Relaxed structures from a DFT study of MoOCl4 adsorbed on Mo(110) precovered with 6.2 O per nm²

They can include metastable forms and reference structures, such as a clean host or a free molecule. Learned potentials proposed many of the starting structures, and made any amorphous part.

A slab (Cl4Mo65O8), relaxed in rev-vdW-DF2 with the first 32 atoms held:
77
Lattice="10.9074 0 0 -3.6358 10.2836 0 0 0 25" pbc="T T F"
Mo 0 0 6
Mo 2.727 0 6
Mo 5.454 0 6
Mo 8.181 0 6
Mo -0.909 2.571 6
Mo 1.818 2.571 6
Mo 4.545 2.571 6
Mo 7.272 2.571 6
Mo -1.818 5.142 6
Mo 0.909 5.142 6
Mo 3.636 5.142 6
Mo 6.363 5.142 6
Mo -2.727 7.713 6
Mo 0 7.713 6
Mo 2.727 7.713 6
Mo 5.454 7.713 6
Mo 0.909 1.285 8.226
Mo 3.636 1.285 8.226
Mo 6.363 1.285 8.226
Mo 9.089 1.285 8.226
Mo 0 3.856 8.226
Mo 2.727 3.856 8.226
Mo 5.454 3.856 8.226
Mo 8.181 3.856 8.226
Mo -0.909 6.427 8.226
Mo 1.818 6.427 8.226
Mo 4.545 6.427 8.226
Mo 7.272 6.427 8.226
Mo -1.818 8.998 8.226
Mo 0.909 8.998 8.226
Mo 3.636 8.998 8.226
Mo 6.363 8.998 8.226
Mo 1.818 2.564 10.422
Mo 4.548 2.566 10.407
Mo 7.279 2.565 10.433
Mo 9.991 2.588 10.41
Mo 5.418 7.688 10.434
Mo 8.177 7.708 10.446
Mo 0.01 0.031 10.45
Mo 2.727 0.018 10.494
Mo 5.462 0.025 10.502
Mo 8.179 0.011 10.456
Mo 3.649 5.111 10.479
Mo 6.347 5.129 10.493
Mo 0.897 5.152 10.504
Mo 9.073 5.155 10.496
Mo -0.007 7.732 10.501
Mo 2.706 7.726 10.457
Mo 0.103 3.864 12.639
Mo 1.815 6.438 12.626
Mo 6.363 8.974 12.585
Mo 0.797 1.331 12.657
Mo 3.535 1.304 12.666
Mo 6.239 1.336 12.695
Mo 9.003 1.365 12.669
Mo 2.842 3.829 12.661
Mo 5.563 3.807 12.681
Mo 8.281 3.9 12.659
Mo 4.486 6.474 12.723
Mo 7.215 6.492 12.722
Mo 3.643 8.933 12.693
Mo -1.923 9.025 12.729
Mo -0.99 6.511 12.78
Mo 0.889 8.935 12.768
O 4.877 0.319 13.842
O 1.519 4.782 13.814
O 4.213 4.798 13.842
O 2.143 0.395 13.851
O -1.215 4.726 13.871
O 6.9 4.805 13.855
O 0.575 7.333 13.907
O 7.581 0.44 13.974
Cl -2.244 7.392 14.663
Mo 5.502 9.669 14.722
Cl 10.269 1.568 14.881
Cl 3.866 7.835 14.967
Cl 6.667 8.906 16.551

A slab (Cl4Mo65O8), relaxed in rev-vdW-DF2 with the first 32 atoms held:
77
Lattice="10.9074 0 0 -3.6358 10.2836 0 0 0 25" pbc="T T F"
Mo 0 0 6
Mo 2.727 0 6
Mo 5.454 0 6
Mo 8.181 0 6
Mo -0.909 2.571 6
Mo 1.818 2.571 6
Mo 4.545 2.571 6
Mo 7.272 2.571 6
Mo -1.818 5.142 6
Mo 0.909 5.142 6
Mo 3.636 5.142 6
Mo 6.363 5.142 6
Mo -2.727 7.713 6
Mo 0 7.713 6
Mo 2.727 7.713 6
Mo 5.454 7.713 6
Mo 0.909 1.285 8.226
Mo 3.636 1.285 8.226
Mo 6.363 1.285 8.226
Mo 9.089 1.285 8.226
Mo 0 3.856 8.226
Mo 2.727 3.856 8.226
Mo 5.454 3.856 8.226
Mo 8.181 3.856 8.226
Mo -0.909 6.427 8.226
Mo 1.818 6.427 8.226
Mo 4.545 6.427 8.226
Mo 7.272 6.427 8.226
Mo -1.818 8.998 8.226
Mo 0.909 8.998 8.226
Mo 3.636 8.998 8.226
Mo 6.363 8.998 8.226
Mo 2.724 -0.001 10.449
Mo 1.81 2.571 10.434
Mo 4.526 2.566 10.439
Mo 7.28 2.577 10.435
Mo -0.022 7.716 10.431
Mo 5.414 7.728 10.446
Mo 5.463 0.011 10.466
Mo 8.169 0.047 10.475
Mo 10.903 0.01 10.504
Mo -0.887 2.572 10.461
Mo -1.819 5.148 10.494
Mo 0.914 5.139 10.463
Mo 3.61 5.15 10.5
Mo 6.337 5.157 10.483
Mo 2.691 7.726 10.463
Mo 8.147 7.723 10.49
Mo 3.595 1.343 12.61
Mo 6.325 1.348 12.643
Mo 5.488 3.913 12.648
Mo 0.814 8.959 12.637
Mo 0.943 1.258 12.692
Mo 0.051 3.834 12.732
Mo 2.77 3.846 12.675
Mo 8.196 3.889 12.655
Mo -0.972 6.398 12.657
Mo 1.607 6.442 12.69
Mo 4.469 6.535 12.723
Mo 7.052 6.555 12.724
Mo -1.825 8.958 12.738
Mo 6.305 9.041 12.658
Mo 3.607 9.06 12.673
Mo 9.004 1.506 12.794
O 4.149 4.844 13.822
O 6.872 4.848 13.839
O -2.333 7.306 13.844
O -3.263 9.908 13.84
O -0.382 2.184 13.913
O -1.327 4.799 13.856
O 1.451 4.788 13.883
O 7.668 0.419 14.004
Cl 3.14 7.511 14.71
Mo 2.136 9.963 14.655
Cl 4.952 1.949 14.801
Cl -0.133 9.057 15.014
Cl 2.725 9.879 16.925

A slab (Cl4Mo65O8), relaxed in rev-vdW-DF2 with the first 32 atoms held:
77
Lattice="10.9074 0 0 -3.6358 10.2836 0 0 0 25" pbc="T T F"
Mo 0 0 6
Mo 2.727 0 6
Mo 5.454 0 6
Mo 8.181 0 6
Mo -0.909 2.571 6
Mo 1.818 2.571 6
Mo 4.545 2.571 6
Mo 7.272 2.571 6
Mo -1.818 5.142 6
Mo 0.909 5.142 6
Mo 3.636 5.142 6
Mo 6.363 5.142 6
Mo -2.727 7.713 6
Mo 0 7.713 6
Mo 2.727 7.713 6
Mo 5.454 7.713 6
Mo 0.909 1.285 8.226
Mo 3.636 1.285 8.226
Mo 6.363 1.285 8.226
Mo 9.089 1.285 8.226
Mo 0 3.856 8.226
Mo 2.727 3.856 8.226
Mo 5.454 3.856 8.226
Mo 8.181 3.856 8.226
Mo -0.909 6.427 8.226
Mo 1.818 6.427 8.226
Mo 4.545 6.427 8.226
Mo 7.272 6.427 8.226
Mo -1.818 8.998 8.226
Mo 0.909 8.998 8.226
Mo 3.636 8.998 8.226
Mo 6.363 8.998 8.226
Mo -0.899 2.578 10.413
Mo 1.836 2.553 10.427
Mo 4.546 2.571 10.417
Mo 7.277 2.582 10.422
Mo -0.04 7.721 10.446
Mo 5.438 7.713 10.441
Mo 0.012 0.003 10.501
Mo 2.723 0.001 10.492
Mo 5.456 0.016 10.482
Mo 8.184 0.035 10.471
Mo 0.913 5.131 10.485
Mo 3.628 5.138 10.5
Mo 6.339 5.149 10.477
Mo 9.083 5.141 10.503
Mo 2.705 7.725 10.468
Mo 8.167 7.717 10.484
Mo 6.307 1.332 12.643
Mo 5.526 3.87 12.649
Mo 1.669 6.422 12.649
Mo 6.353 9.016 12.633
Mo 0.842 1.329 12.667
Mo 3.598 1.326 12.711
Mo 9.012 1.357 12.681
Mo 0.082 3.815 12.669
Mo 2.811 3.81 12.671
Mo 8.272 3.853 12.665
Mo -0.947 6.417 12.658
Mo 4.526 6.518 12.739
Mo 7.105 6.523 12.7
Mo 0.862 8.887 12.659
Mo 3.647 9.027 12.676
Mo -1.796 8.976 12.892
O 10.367 0.325 13.814
O -1.247 4.787 13.838
O 1.464 4.794 13.835
O 4.174 4.821 13.818
O 6.907 4.809 13.827
O 2.189 0.391 13.873
O -2.317 7.326 13.872
O 7.633 0.468 13.974
Mo 2.213 9.901 14.687
Cl 3.503 7.608 14.811
Cl 5.011 1.891 14.852
Cl 0.22 8.581 15.101
Cl 2.799 9.97 16.962

A slab (Cl4Mo65O8), relaxed in rev-vdW-DF2 with the first 32 atoms held:
77
Lattice="10.9074 0 0 -3.6358 10.2836 0 0 0 25" pbc="T T F"
Mo 0 0 6
Mo 2.727 0 6
Mo 5.454 0 6
Mo 8.181 0 6
Mo -0.909 2.571 6
Mo 1.818 2.571 6
Mo 4.545 2.571 6
Mo 7.272 2.571 6
Mo -1.818 5.142 6
Mo 0.909 5.142 6
Mo 3.636 5.142 6
Mo 6.363 5.142 6
Mo -2.727 7.713 6
Mo 0 7.713 6
Mo 2.727 7.713 6
Mo 5.454 7.713 6
Mo 0.909 1.285 8.226
Mo 3.636 1.285 8.226
Mo 6.363 1.285 8.226
Mo 9.089 1.285 8.226
Mo 0 3.856 8.226
Mo 2.727 3.856 8.226
Mo 5.454 3.856 8.226
Mo 8.181 3.856 8.226
Mo -0.909 6.427 8.226
Mo 1.818 6.427 8.226
Mo 4.545 6.427 8.226
Mo 7.272 6.427 8.226
Mo -1.818 8.998 8.226
Mo 0.909 8.998 8.226
Mo 3.636 8.998 8.226
Mo 6.363 8.998 8.226
Mo -0.898 2.579 10.413
Mo 1.836 2.553 10.427
Mo 4.546 2.571 10.417
Mo 7.277 2.583 10.422
Mo -0.04 7.722 10.447
Mo 5.438 7.713 10.441
Mo 0.012 0.003 10.501
Mo 2.723 0.001 10.492
Mo 5.456 0.016 10.483
Mo 8.184 0.036 10.471
Mo 0.913 5.132 10.485
Mo 3.628 5.137 10.499
Mo 6.339 5.15 10.477
Mo 9.084 5.141 10.503
Mo 2.707 7.726 10.469
Mo 8.167 7.716 10.483
Mo 6.308 1.332 12.643
Mo 1.669 6.419 12.646
Mo 6.354 9.017 12.632
Mo 0.844 1.329 12.668
Mo 3.599 1.325 12.711
Mo 9.014 1.359 12.681
Mo 0.082 3.814 12.67
Mo 2.812 3.809 12.671
Mo 5.525 3.87 12.65
Mo 8.272 3.854 12.665
Mo -0.946 6.418 12.658
Mo 4.526 6.518 12.741
Mo 7.104 6.524 12.7
Mo 0.866 8.885 12.663
Mo 3.65 9.027 12.677
Mo -1.796 8.976 12.888
O 10.368 0.326 13.814
O -1.247 4.787 13.838
O 1.465 4.797 13.834
O 4.171 4.823 13.819
O 6.907 4.81 13.827
O 2.19 0.388 13.873
O -2.316 7.327 13.872
O 7.636 0.472 13.974
Mo 2.22 9.905 14.69
Cl 3.555 7.639 14.826
Cl 5.008 1.892 14.851
Cl 0.236 8.573 15.103
Cl 2.796 9.988 16.967

A slab (Cl4Mo65O8, net moment 0.4 μB), relaxed in rev-vdW-DF2 with the first 32 atoms held:
77
Lattice="10.9074 0 0 -3.6358 10.2836 0 0 0 25" pbc="T T F"
Mo 0 0 6
Mo 2.727 0 6
Mo 5.454 0 6
Mo 8.181 0 6
Mo -0.909 2.571 6
Mo 1.818 2.571 6
Mo 4.545 2.571 6
Mo 7.272 2.571 6
Mo -1.818 5.142 6
Mo 0.909 5.142 6
Mo 3.636 5.142 6
Mo 6.363 5.142 6
Mo -2.727 7.713 6
Mo 0 7.713 6
Mo 2.727 7.713 6
Mo 5.454 7.713 6
Mo 0.909 1.285 8.226
Mo 3.636 1.285 8.226
Mo 6.363 1.285 8.226
Mo 9.089 1.285 8.226
Mo 0 3.856 8.226
Mo 2.727 3.856 8.226
Mo 5.454 3.856 8.226
Mo 8.181 3.856 8.226
Mo -0.909 6.427 8.226
Mo 1.818 6.427 8.226
Mo 4.545 6.427 8.226
Mo 7.272 6.427 8.226
Mo -1.818 8.998 8.226
Mo 0.909 8.998 8.226
Mo 3.636 8.998 8.226
Mo 6.363 8.998 8.226
Mo 1.812 2.564 10.434
Mo 4.545 2.561 10.418
Mo 7.281 2.56 10.434
Mo 9.993 2.581 10.406
Mo 2.724 7.723 10.44
Mo 0 0.014 10.476
Mo 2.729 0.008 10.503
Mo 5.474 0.007 10.5
Mo 8.189 0.004 10.474
Mo 0.9 5.139 10.486
Mo 3.638 5.121 10.495
Mo 6.349 5.121 10.49
Mo 9.082 5.134 10.478
Mo -2.72 7.708 10.452
Mo -0.019 7.722 10.478
Mo 5.444 7.7 10.46
Mo 0.831 1.332 12.639
Mo 0.094 3.878 12.639
Mo 1.796 6.444 12.59
Mo 3.548 1.315 12.675
Mo 6.25 1.328 12.702
Mo 9.046 1.347 12.659
Mo 2.853 3.822 12.682
Mo 5.572 3.808 12.693
Mo 8.271 3.874 12.665
Mo 4.488 6.453 12.709
Mo 7.25 6.479 12.659
Mo 0.963 8.913 12.695
Mo 3.65 8.903 12.701
Mo -1.854 9.025 12.722
Mo 6.365 8.979 12.656
Mo -0.942 6.49 12.802
O 4.888 0.326 13.829
O 2.145 0.421 13.848
O 6.933 4.811 13.842
O 1.494 4.856 13.8
O -1.254 4.828 13.86
O 4.213 4.784 13.856
O -0.47 8.081 13.903
O 7.558 0.54 14.054
Cl 7.459 8.013 14.712
Mo 5.357 9.792 14.835
Cl 10.318 1.607 14.865
Cl 3.881 7.805 14.963
Cl 5.849 9.535 17.102
